Relaxed structures from a DFT study of these cases:
- a Ga vacancy near the interface of amorphous Al2O3 on amorphous InGa3Zn2O8
- a Ga vacancy with added 2 H near the interface of amorphous Al2O3 on amorphous InGa3Zn2O8

They can include metastable forms and reference structures, such as a clean host or a free molecule. Learned potentials proposed many of the starting structures, and made any amorphous part.

A periodic cell (Al52Ga29H2In10O158Zn20, charge +2, net moment 1 μB), relaxed in r2SCAN:
271
Lattice="11 0 0 0 11 0 0 0 25.3497" pbc="T T T"
Ga 8.37 3.857 0.171
O 7.834 9.384 0.225
O 0.293 9.892 0.258
In 2.548 3.907 0.434
Zn 7.504 0.352 0.694
Zn 3.625 0.648 0.696
O 5.614 7.192 0.726
Ga 9.579 9.096 0.875
Ga 5.565 5.254 1.029
Ga 3.47 7.34 1.044
O 8.938 5.413 1.114
O 5.813 3.229 1.232
O 3.701 5.464 1.195
In 10.965 6.184 1.203
O 1.524 7.707 1.199
O 9.045 2.742 1.511
Zn 10.989 2.858 1.612
O 0.408 0.975 1.722
O 3.024 2.281 1.69
O 3.32 10.058 1.748
Zn 1.458 9.667 1.872
O 8.969 10.542 2.103
O 6.275 0.415 2.237
O 0.762 4.469 2.297
O 9.83 7.788 2.268
Ga 6.026 2.164 2.672
Zn 8.247 6.386 2.659
O 5.983 5.544 2.906
O 3.932 7.771 2.877
Ga 10.299 0.365 3.066
Zn 8.802 3.6 3.148
O 7.272 7.934 3.241
In 7.262 9.973 3.405
Ga 2.823 2.004 3.468
Ga 3.845 9.803 3.484
Ga 5.61 7.311 3.581
O 0.362 9.817 3.559
O 4.632 2.614 3.924
O 0.89 6.734 3.903
Ga 10.642 8.076 3.91
O 7.286 2.576 3.975
Zn 4.699 4.653 3.978
Ga 1.175 4.827 4.052
O 8.871 5.194 4.135
O 2.914 0.332 4.154
O 9.951 1.801 4.207
Zn 2.727 7.128 4.397
O 5.419 9.594 4.405
O 1.68 2.915 4.555
O 3.002 5.196 4.681
O 8.549 10.658 4.914
O 2.929 8.892 5.133
Zn 1.58 10.344 5.073
Ga 8.256 1.49 5.168
O 5.135 7.131 5.417
Ga 5.448 2.509 5.623
O 9.942 7.997 5.59
Zn 10.81 2.744 5.703
O 5.929 4.319 5.792
O 0.381 4.663 5.78
In 7.967 4.773 5.924
O 6.588 1.157 6.095
Ga 4.595 8.818 6.088
O 8.784 2.797 6.476
In 2.352 3.924 6.498
Zn 10.597 6.303 6.502
In 8.954 9.512 6.619
O 0.444 10.363 6.579
O 3.997 2.52 6.767
Zn 4.867 5.78 6.77
O 4.504 10.429 7.059
O 6.945 9.118 7.22
O 0.962 2.392 7.34
O 8.94 5.792 7.394
Ga 6.288 10.85 7.427
O 1.092 7.099 7.456
Ga 0.722 8.826 7.625
Zn 1.572 0.54 7.671
O 3.351 5.163 7.772
O 8.615 0.189 8.018
O 4.136 8.054 8.028
In 8.04 2.199 8.447
O 5.988 5.984 8.351
Ga 4.391 1.977 8.456
O 10.004 8.965 8.454
Zn 2.637 6.75 8.62
O 6.079 1.266 8.694
O 1.927 9.631 8.726
Ga 3.809 9.823 8.773
O 3.118 0.792 8.944
In 6.18 7.962 8.925
Ga 0.333 2.65 9.071
Zn 8.81 5.075 9.156
O 7.252 3.864 9.427
O 9.674 3.225 9.459
Ga 5.647 4.667 9.519
O 0.139 0.822 9.569
O 5.483 9.825 9.684
Ga 9.526 10.864 9.662
O 4.425 3.289 9.806
O 1.527 3.852 9.789
Ga 9.531 7.956 9.901
O 7.781 7.525 10.182
Zn 1.718 10.922 10.297
O 10 6.23 10.365
O 8.217 0.989 10.521
Zn 6.297 0.348 10.586
O 1.998 6.849 10.567
Ga 2.884 3.101 10.786
O 9.941 9.499 10.964
O 5.249 6.972 11.059
In 0.695 5.299 11.181
O 5.242 5.657 11.239
O 2.953 9.709 11.166
O 2.255 1.521 11.441
In 9.121 2.584 11.622
Zn 8.344 6.384 11.775
Ga 2.209 8.186 11.815
O 5.238 1.056 12.064
O 10.928 3.496 12.098
O 8.255 4.544 12.125
O 2.963 4.135 12.34
Zn 3.604 0.101 12.399
H 4.386 7.592 12.432
O 10.221 0.938 12.805
Ga 0.984 1.423 12.817
Ga 10.023 9.269 12.817
H 2.474 3.599 13.04
O 3.599 7.613 13.011
O 8.6 7.94 12.97
O 0.697 8.335 12.99
Zn 4.54 4.846 13.171
O 0.53 5.675 13.275
Ga 6.127 1.919 13.393
O 1.948 10.962 13.471
O 8 2.15 13.563
O 6.039 3.765 13.556
Al 7.857 4.119 13.791
Al 0.127 4.063 13.882
O 6.714 10.261 13.886
O 1.401 2.765 13.962
Ga 7.319 8.595 14.113
Al 0.698 7.073 14.285
O 9.703 10.012 14.478
Ga 9.409 0.961 14.597
O 9.501 4.026 14.602
O 7.54 5.689 14.707
O 4.304 5.767 14.893
Al 3.827 7.59 14.866
O 5.856 7.688 14.998
O 5.521 1.497 15.128
O 3.461 9.37 15.122
Al 2.084 10.505 15.138
O 2.167 6.835 15.171
Al 6.477 0.027 15.433
O 10.364 7.32 15.405
O 3.259 3.493 15.559
Al 5.948 5.841 15.588
O 0.83 4.334 15.741
Al 8.807 6.488 15.737
O 10.575 1.933 15.817
Al 1.595 2.575 15.78
Al 2.587 5.149 15.766
O 8.215 8.285 15.915
O 8.113 0.437 15.969
O 2.369 0.994 16.017
Al 10.053 9.049 16.011
O 0.768 9.689 16.023
Al 4.772 2.822 16.144
Al 9.851 3.563 16.373
O 5.883 4.204 16.434
O 5.798 9.85 16.534
Al 6.586 8.245 16.792
Al 4.136 9.428 16.772
O 9.041 5.194 16.918
O 8.156 2.899 16.981
O 4.163 7.681 16.957
O 6.786 6.436 17.137
Al 7.377 4.436 17.378
Al 8.069 1.258 17.542
O 2.659 5.361 17.521
O 4.423 2.018 17.648
O 1.646 2.622 17.74
O 2.981 10.261 17.659
Al 1.252 9.684 17.761
Al 2.8 1.098 17.901
O 10.254 9.163 18.015
Al 2.964 7.005 18.11
O 10.427 3.504 18.164
O 1.508 8.006 18.191
O 6.629 0.636 18.333
Al 1.337 4.38 18.333
O 9.488 0.872 18.5
Al 0.045 1.854 18.538
O 0.246 5.759 18.546
O 6.985 8.569 18.476
O 0.998 0.259 18.566
Al 9.591 5.084 18.93
Al 10.88 7.457 18.928
Al 7.375 6.855 18.956
O 9.125 6.903 19.029
O 7.612 4.841 19.079
Al 5.243 1.6 19.2
Al 9.58 10.292 19.328
Al 6.486 10.082 19.439
O 4.808 9.384 19.591
O 3.502 0.994 19.652
O 3.57 6.822 19.732
O 2.022 4.28 20.041
O 6.084 2.939 20.121
O 6.062 6.474 20.088
O 0.6 1.939 20.242
O 8.097 10.155 20.221
Al 1.111 0.187 20.471
Al 6.237 4.728 20.539
O 5.8 0.486 20.617
O 9.901 4.73 20.648
O 0.304 7.523 20.645
Al 5.005 7.873 20.609
O 2.228 9.779 20.57
O 10.579 10.326 20.745
Al 3.905 10.523 20.657
Al 3.062 5.536 20.811
Al 1.441 3.07 21.231
O 4.476 4.624 21.383
Al 6.674 1.835 21.484
Al 0.158 5.852 21.53
Al 1.841 8.186 21.516
O 6.368 8.683 21.503
O 8.357 2.367 21.945
O 1.914 6.287 21.909
O 3.704 8.216 21.866
Al 7.736 9.624 21.883
O 7.291 4.901 22.026
Al 8.977 4.233 22.118
O 2.795 2.467 22.249
O 1.118 0.425 22.269
O 0.545 4.03 22.368
O 4.028 10.956 22.475
Al 10.743 10.191 22.578
Al 4.231 3.416 22.665
O 9.873 6.044 22.745
O 9.21 9.074 22.706
O 7.213 0.137 22.842
O 5.718 2.477 22.842
Al 2.594 0.839 23.043
O 0.934 8.842 23.023
O 5.1 6.411 23.402
Al 8.565 1.407 23.451
Al 6.663 5.768 23.452
Al 9.331 7.482 23.527
Al 4.285 7.916 23.48
Al 5.482 10.827 23.524
O 10.051 0.49 23.863
O 9.363 3.74 23.901
Al 0.129 3.967 24.043
O 7.663 7.126 24.03
O 5.47 9.151 24.109
O 4.115 3.494 24.429
O 2.2 0.53 24.699
O 2.98 8.013 24.658
O 7.589 1.954 24.847
Al 5.769 2.633 24.773
O 6.694 4.581 24.825
Al 1.156 8.383 24.77
O 5.219 0.873 24.928
O 0.625 2.589 25.037
O 0.99 5.166 24.99
O 10.353 7.704 24.964
Al 6.642 8.197 25.048
Al 0.482 0.741 25.198

A periodic cell (Al52Ga29H2In10O158Zn20, charge +1), relaxed in r2SCAN:
271
Lattice="11 0 0 0 11 0 0 0 25.3497" pbc="T T T"
Ga 8.371 3.871 0.224
O 7.879 9.366 0.238
O 0.302 9.901 0.291
In 2.522 3.886 0.424
Zn 7.598 0.335 0.718
Zn 3.625 0.659 0.704
O 5.607 7.16 0.711
Ga 9.601 9.079 0.931
Ga 5.542 5.207 0.977
Ga 3.43 7.317 1.036
O 8.948 5.437 1.14
O 5.793 3.184 1.215
O 3.682 5.445 1.182
In 10.98 6.175 1.246
O 1.517 7.715 1.215
O 8.995 2.786 1.602
O 2.998 2.283 1.677
Zn 10.94 2.867 1.702
O 3.312 10.079 1.743
O 0.38 0.985 1.778
Zn 1.456 9.699 1.913
O 8.997 10.543 2.133
O 6.276 0.334 2.158
O 0.775 4.469 2.343
O 9.862 7.771 2.323
Ga 6.019 2.068 2.62
O 5.987 5.489 2.821
Zn 8.296 6.368 2.753
O 3.929 7.791 2.812
O 7.248 7.965 3.089
Ga 10.296 0.364 3.161
Zn 8.697 3.603 3.281
Ga 5.617 7.261 3.37
In 7.287 9.987 3.438
Ga 2.796 1.999 3.453
Ga 3.852 9.846 3.474
O 0.379 9.811 3.601
O 4.628 2.504 3.867
Zn 4.744 4.532 3.898
O 0.967 6.717 3.903
O 7.256 2.409 3.951
Ga 10.706 8.055 3.951
O 2.844 0.332 4.128
Ga 1.261 4.82 4.096
O 9.975 1.838 4.273
O 8.713 5.191 4.278
Zn 2.793 7.15 4.393
O 5.434 9.764 4.394
O 1.742 2.961 4.569
O 3.121 5.215 4.756
O 8.636 10.652 4.917
O 2.995 8.925 5.08
Zn 1.604 10.326 5.139
Ga 8.269 1.479 5.231
O 5.179 7.221 5.206
Ga 5.455 2.393 5.575
O 5.862 4.215 5.616
O 9.971 7.947 5.596
Zn 10.7 2.867 5.819
O 0.493 4.681 5.84
Ga 4.7 8.889 6.011
O 6.635 1.128 6.184
In 7.773 4.937 6.154
Zn 4.749 5.817 6.381
O 8.741 2.846 6.49
In 2.398 3.853 6.572
Zn 10.689 6.303 6.585
In 9.023 9.486 6.646
O 3.994 2.435 6.729
O 0.492 10.288 6.651
O 4.547 10.467 7.04
O 6.975 9.073 7.107
O 0.911 2.405 7.391
O 1.315 7.061 7.358
O 9.103 5.739 7.457
Ga 6.346 10.775 7.541
O 6.259 5.955 7.612
Ga 0.799 8.737 7.712
Zn 1.472 0.54 7.753
O 3.635 5.106 7.79
O 4.199 8.043 7.834
O 8.601 0.153 8.068
Ga 4.391 1.895 8.429
In 7.964 2.236 8.442
O 10.056 8.805 8.402
Zn 2.816 6.747 8.649
O 6.076 1.232 8.743
Ga 3.84 9.784 8.701
In 6.174 7.79 8.752
O 1.978 9.529 8.846
O 3.09 0.737 8.917
Ga 5.384 4.805 8.966
Ga 0.27 2.684 9.144
O 7.072 4.017 9.092
Zn 8.704 5.169 9.268
O 9.571 3.211 9.476
O 5.583 9.768 9.519
O 0.148 0.812 9.622
O 4.424 3.271 9.664
O 1.542 3.876 9.724
Ga 9.467 10.921 9.741
O 7.78 7.187 9.929
Ga 9.485 7.873 9.879
O 4.985 6.3 10.016
O 10.122 6.214 10.228
Zn 1.818 10.971 10.351
O 8.154 1.039 10.549
O 2.117 6.879 10.496
Zn 6.257 0.292 10.595
Ga 2.939 3.168 10.724
H 5.287 6.553 10.945
O 9.625 9.466 10.903
In 0.758 5.397 11.116
O 3.063 9.759 11.216
O 2.319 1.633 11.496
In 9.093 2.614 11.629
H 3.523 5.342 11.557
Zn 7.667 6.371 11.809
Ga 2.27 8.218 11.773
O 10.908 3.582 11.939
O 5.233 1.069 12.045
O 3.232 4.519 11.993
O 8.164 4.539 12.102
O 5.957 7.165 12.265
Zn 3.653 0.089 12.509
O 0.532 8.292 12.691
Ga 9.832 9.05 12.741
O 10.249 1.12 12.802
Ga 1.045 1.465 12.863
O 8.421 7.86 12.955
O 0.796 5.595 13.237
O 2.855 7.5 13.335
Ga 6.124 1.917 13.381
Ga 6.652 8.361 13.484
O 1.964 10.989 13.521
O 7.987 2.188 13.582
O 5.953 3.744 13.575
Al 0.092 4.073 13.652
Zn 4.147 4.379 13.692
Al 7.81 4.118 13.802
O 6.54 10.156 13.758
O 1.276 2.822 14.043
Al 1.04 7.116 14.049
O 9.74 10.042 14.307
Ga 9.433 0.961 14.556
O 9.569 4.114 14.554
O 7.521 5.626 14.76
O 4.221 5.793 15.03
O 10.466 7.296 15.001
Al 3.621 7.54 14.977
O 5.516 1.439 15.11
O 5.883 7.681 15.098
O 3.452 9.371 15.168
Al 2.063 10.481 15.192
Al 6.473 10.925 15.314
O 3.295 3.488 15.467
Al 8.962 6.454 15.537
O 2.014 6.779 15.513
Al 5.914 5.883 15.617
Al 10.077 8.938 15.671
Al 1.472 2.521 15.826
O 8.093 0.42 15.874
O 10.549 1.921 15.857
Al 2.534 5.122 15.925
O 2.328 0.984 16.046
Al 4.802 2.781 16.147
O 0.85 4.26 16.126
O 8.475 8.165 16.072
O 0.703 9.661 16.062
Al 9.921 3.619 16.372
O 5.878 4.185 16.433
O 5.844 9.837 16.533
Al 6.787 8.26 16.682
Al 4.175 9.398 16.8
O 8.194 2.928 16.918
O 9.109 5.247 16.88
O 4.098 7.669 16.991
O 6.758 6.42 17.183
Al 7.419 4.494 17.301
Al 8.098 1.264 17.45
O 4.4 1.996 17.644
O 2.733 5.271 17.67
O 2.968 10.221 17.673
O 1.629 2.54 17.82
Al 1.183 9.623 17.827
Al 2.774 1.051 17.928
Al 2.96 6.97 18.137
O 10.397 3.484 18.236
O 6.661 0.674 18.315
Al 1.272 4.333 18.273
O 1.524 7.96 18.284
O 10.368 9.129 18.31
O 7.023 8.596 18.43
O 9.462 0.835 18.504
O 1.004 0.228 18.633
Al 0.025 1.823 18.587
O 0.235 5.748 18.645
Al 7.371 6.875 18.902
O 7.628 4.8 19.05
Al 9.568 5.06 18.981
Al 10.858 7.468 18.987
O 9.112 6.869 19.142
Al 5.25 1.609 19.183
Al 6.517 10.117 19.34
Al 9.569 10.278 19.403
O 3.527 0.974 19.664
O 4.88 9.368 19.668
O 3.6 6.822 19.77
O 6.073 2.946 20.126
O 1.975 4.254 20.059
O 6.1 6.483 20.088
O 0.56 1.908 20.306
O 8.054 10.09 20.264
Al 1.092 0.163 20.518
Al 6.274 4.731 20.497
O 5.823 0.492 20.607
Al 5.009 7.833 20.643
O 2.24 9.767 20.622
O 9.878 4.693 20.71
O 0.293 7.49 20.728
Al 3.926 10.526 20.672
Al 3.054 5.493 20.766
O 10.535 10.36 20.847
Al 1.432 3.048 21.252
O 4.479 4.629 21.382
Al 6.661 1.844 21.473
Al 0.149 5.789 21.576
Al 1.856 8.189 21.564
O 6.349 8.574 21.674
O 1.919 6.277 21.882
O 3.709 8.188 21.912
Al 7.718 9.581 21.927
O 8.344 2.341 21.972
O 7.284 4.888 22.029
Al 8.944 4.181 22.151
O 1.133 0.405 22.319
O 2.806 2.452 22.257
O 0.568 4.021 22.414
O 4.041 10.936 22.493
Al 10.736 10.195 22.643
Al 4.236 3.417 22.661
O 5.723 2.476 22.846
O 9.895 6.032 22.805
O 9.204 9.058 22.753
O 7.208 0.098 22.878
Al 2.61 0.833 23.069
O 0.932 8.832 23.062
O 5.099 6.388 23.437
Al 8.541 1.365 23.471
Al 6.679 5.76 23.457
Al 4.307 7.915 23.519
Al 9.341 7.472 23.571
Al 5.486 10.809 23.55
O 10.042 0.488 23.906
O 9.341 3.741 23.933
Al 0.103 3.979 24.079
O 7.67 7.106 24.061
O 5.48 9.143 24.168
O 4.119 3.514 24.424
O 2.186 0.565 24.725
O 2.975 8.001 24.665
Al 5.767 2.611 24.769
O 6.701 4.566 24.829
Al 1.149 8.387 24.807
O 5.177 0.883 24.907
O 7.593 1.928 24.872
O 0.985 5.178 25.006
O 10.359 7.705 25.008
O 0.582 2.609 25.097
Al 6.672 8.189 25.093
Al 0.474 0.76 25.252

A periodic cell (Al52Ga29H2In10O158Zn20, charge -1), relaxed in r2SCAN:
271
Lattice="11 0 0 0 11 0 0 0 25.3497" pbc="T T T"
Ga 8.364 3.883 0.231
O 7.864 9.357 0.238
O 0.293 9.899 0.288
In 2.52 3.887 0.423
Zn 7.566 0.319 0.704
Zn 3.623 0.654 0.692
O 5.621 7.178 0.763
Ga 9.59 9.076 0.923
Ga 5.54 5.222 0.972
Ga 3.434 7.327 1.024
O 5.788 3.177 1.211
O 8.942 5.445 1.153
O 3.681 5.453 1.163
In 10.975 6.178 1.249
O 1.511 7.715 1.205
O 8.978 2.796 1.611
O 2.995 2.278 1.672
Zn 10.923 2.862 1.698
O 3.304 10.075 1.732
O 0.364 0.981 1.772
Zn 1.448 9.693 1.907
O 8.983 10.539 2.131
O 6.264 0.326 2.161
O 0.77 4.46 2.331
O 9.854 7.776 2.321
Ga 6.014 2.066 2.617
O 5.981 5.48 2.822
Zn 8.29 6.365 2.77
O 3.913 7.792 2.81
O 7.25 7.955 3.144
Ga 10.283 0.36 3.158
Zn 8.685 3.603 3.297
Ga 5.604 7.257 3.363
In 7.277 9.982 3.447
Ga 2.798 1.993 3.45
Ga 3.84 9.826 3.465
O 0.372 9.811 3.595
O 4.627 2.503 3.866
Zn 4.748 4.537 3.92
O 0.959 6.714 3.884
Ga 10.703 8.053 3.95
O 7.25 2.395 3.952
O 2.844 0.322 4.113
Ga 1.256 4.804 4.082
O 9.967 1.835 4.271
O 8.698 5.187 4.296
Zn 2.792 7.13 4.408
O 5.419 9.75 4.392
O 1.726 2.933 4.562
O 3.092 5.189 4.705
O 8.638 10.644 4.918
O 2.972 8.919 5.076
Zn 1.598 10.333 5.133
Ga 8.268 1.469 5.235
O 5.127 7.199 5.194
Ga 5.462 2.391 5.571
O 5.874 4.21 5.624
O 9.966 7.947 5.593
Zn 10.69 2.871 5.828
O 0.492 4.674 5.82
Ga 4.675 8.867 6.009
O 6.625 1.101 6.162
In 7.776 4.952 6.197
Zn 4.777 5.809 6.429
O 8.736 2.823 6.496
In 2.398 3.857 6.557
Zn 10.702 6.302 6.585
O 0.488 10.291 6.645
O 3.996 2.427 6.718
In 9.028 9.485 6.66
O 4.534 10.452 7.031
O 6.98 9.074 7.116
O 1.336 7.073 7.328
O 0.917 2.399 7.389
O 9.152 5.691 7.468
Ga 6.328 10.767 7.528
O 6.279 5.948 7.658
Ga 0.807 8.736 7.704
Zn 1.48 0.533 7.758
O 3.595 5.098 7.78
O 4.196 8.041 7.847
O 8.632 0.154 8.077
Ga 4.401 1.917 8.425
O 10.071 8.787 8.398
In 7.983 2.229 8.463
Zn 2.815 6.721 8.647
O 6.082 1.228 8.724
Ga 3.841 9.783 8.704
In 6.168 7.78 8.775
O 1.977 9.558 8.826
O 3.107 0.752 8.92
Ga 5.461 4.819 9.029
Ga 0.296 2.683 9.147
O 7.111 3.982 9.163
Zn 8.722 5.167 9.277
O 9.603 3.198 9.484
O 5.581 9.775 9.52
O 0.168 0.811 9.63
O 4.447 3.283 9.664
O 1.561 3.876 9.726
Ga 9.481 10.927 9.758
O 7.794 7.206 9.919
Ga 9.498 7.869 9.887
O 5.003 6.292 10.077
O 10.14 6.213 10.238
Zn 1.834 10.981 10.356
O 2.095 6.905 10.481
Zn 6.266 0.3 10.59
O 8.163 1.044 10.555
Ga 2.96 3.174 10.724
O 9.643 9.468 10.903
H 5.325 6.607 11.036
In 0.775 5.398 11.13
O 3.066 9.757 11.213
O 2.341 1.639 11.498
H 3.638 5.327 11.491
In 9.109 2.642 11.629
Zn 7.638 6.354 11.787
Ga 2.261 8.22 11.778
O 5.239 1.076 12.039
O 10.953 3.571 11.952
O 3.266 4.553 11.961
O 8.19 4.525 12.108
O 5.896 7.082 12.285
Zn 3.667 0.083 12.513
O 0.52 8.291 12.691
O 10.253 1.122 12.791
Ga 9.809 9.032 12.751
Ga 1.048 1.469 12.852
O 8.4 7.867 12.944
O 0.815 5.595 13.251
Ga 6.128 1.92 13.382
O 2.833 7.526 13.351
Ga 6.606 8.316 13.434
O 1.974 10.991 13.519
O 7.989 2.176 13.587
O 5.958 3.74 13.588
Al 0.113 4.072 13.672
Zn 4.182 4.439 13.661
O 6.498 10.123 13.742
Al 7.819 4.123 13.792
O 1.293 2.808 14.041
Al 1.045 7.125 14.056
O 9.742 10.049 14.309
Ga 9.43 0.965 14.548
O 9.574 4.101 14.548
O 7.525 5.624 14.762
O 4.221 5.797 15.037
O 10.466 7.302 15.004
Al 3.62 7.545 14.985
O 5.507 1.43 15.103
O 5.881 7.68 15.104
O 3.456 9.375 15.183
Al 2.069 10.485 15.194
Al 6.459 10.905 15.293
O 3.294 3.493 15.472
Al 8.958 6.464 15.537
O 2.016 6.783 15.523
Al 5.918 5.887 15.616
Al 10.077 8.944 15.673
Al 1.488 2.531 15.822
O 8.076 0.414 15.862
O 10.548 1.917 15.854
Al 2.527 5.123 15.924
O 2.331 0.989 16.046
Al 4.801 2.784 16.14
O 0.842 4.261 16.08
O 8.476 8.172 16.076
O 0.704 9.667 16.059
Al 9.925 3.62 16.364
O 5.878 4.186 16.435
O 5.839 9.839 16.533
Al 6.785 8.262 16.678
Al 4.174 9.395 16.821
O 8.192 2.925 16.911
O 9.106 5.245 16.869
O 4.095 7.667 17.005
O 6.762 6.421 17.18
Al 7.423 4.495 17.298
Al 8.088 1.26 17.438
O 4.403 1.999 17.642
O 2.727 5.267 17.67
O 2.961 10.229 17.672
O 1.632 2.555 17.813
Al 1.18 9.627 17.827
Al 2.773 1.057 17.926
Al 2.95 6.966 18.146
O 10.399 3.489 18.225
O 6.657 0.674 18.314
Al 1.272 4.347 18.302
O 1.522 7.967 18.278
O 10.369 9.138 18.306
O 7.016 8.6 18.427
O 9.459 0.839 18.489
O 1.001 0.24 18.623
Al 0.022 1.83 18.573
O 0.233 5.758 18.621
Al 7.373 6.881 18.901
O 7.63 4.797 19.046
Al 9.575 5.08 18.971
Al 10.86 7.47 19.004
O 9.105 6.877 19.132
Al 5.251 1.606 19.184
Al 6.511 10.113 19.347
Al 9.566 10.285 19.396
O 4.864 9.379 19.644
O 3.528 0.975 19.663
O 3.583 6.824 19.781
O 6.074 2.95 20.122
O 1.976 4.262 20.074
O 6.093 6.482 20.075
O 0.562 1.918 20.293
O 8.055 10.103 20.255
Al 1.083 0.174 20.512
Al 6.274 4.738 20.492
O 5.829 0.5 20.611
Al 5.018 7.85 20.64
O 2.221 9.775 20.615
O 9.893 4.706 20.698
O 0.294 7.511 20.729
Al 3.907 10.511 20.665
Al 3.046 5.508 20.803
O 10.522 10.389 20.842
Al 1.418 3.057 21.255
O 4.483 4.63 21.383
Al 6.665 1.856 21.469
Al 1.842 8.165 21.549
Al 0.161 5.832 21.555
O 6.342 8.581 21.665
O 1.925 6.254 21.942
O 3.701 8.209 21.897
Al 7.707 9.57 21.908
O 8.346 2.349 21.979
O 7.288 4.895 22.028
Al 8.971 4.22 22.153
O 1.124 0.416 22.316
O 2.8 2.461 22.257
O 0.531 3.994 22.42
O 4.035 10.944 22.485
Al 10.731 10.192 22.629
Al 4.234 3.423 22.658
O 9.197 9.057 22.744
O 5.724 2.483 22.845
O 9.889 6.029 22.794
O 7.207 0.089 22.881
Al 2.604 0.838 23.061
O 0.928 8.841 23.06
Al 8.531 1.357 23.465
Al 6.662 5.762 23.451
O 5.089 6.385 23.474
Al 4.299 7.907 23.497
Al 5.482 10.793 23.537
Al 9.332 7.47 23.559
O 10.036 0.485 23.905
O 9.33 3.761 23.95
Al 0.093 3.978 24.084
O 7.665 7.1 24.063
O 5.455 9.141 24.183
O 4.113 3.499 24.424
O 2.179 0.567 24.719
O 2.97 8.006 24.658
Al 5.765 2.606 24.765
O 6.696 4.568 24.833
Al 1.145 8.386 24.795
O 5.181 0.873 24.899
O 7.59 1.921 24.872
O 0.977 5.174 25.012
O 10.35 7.704 25
O 0.571 2.605 25.1
Al 6.652 8.18 25.085
Al 0.464 0.757 25.243
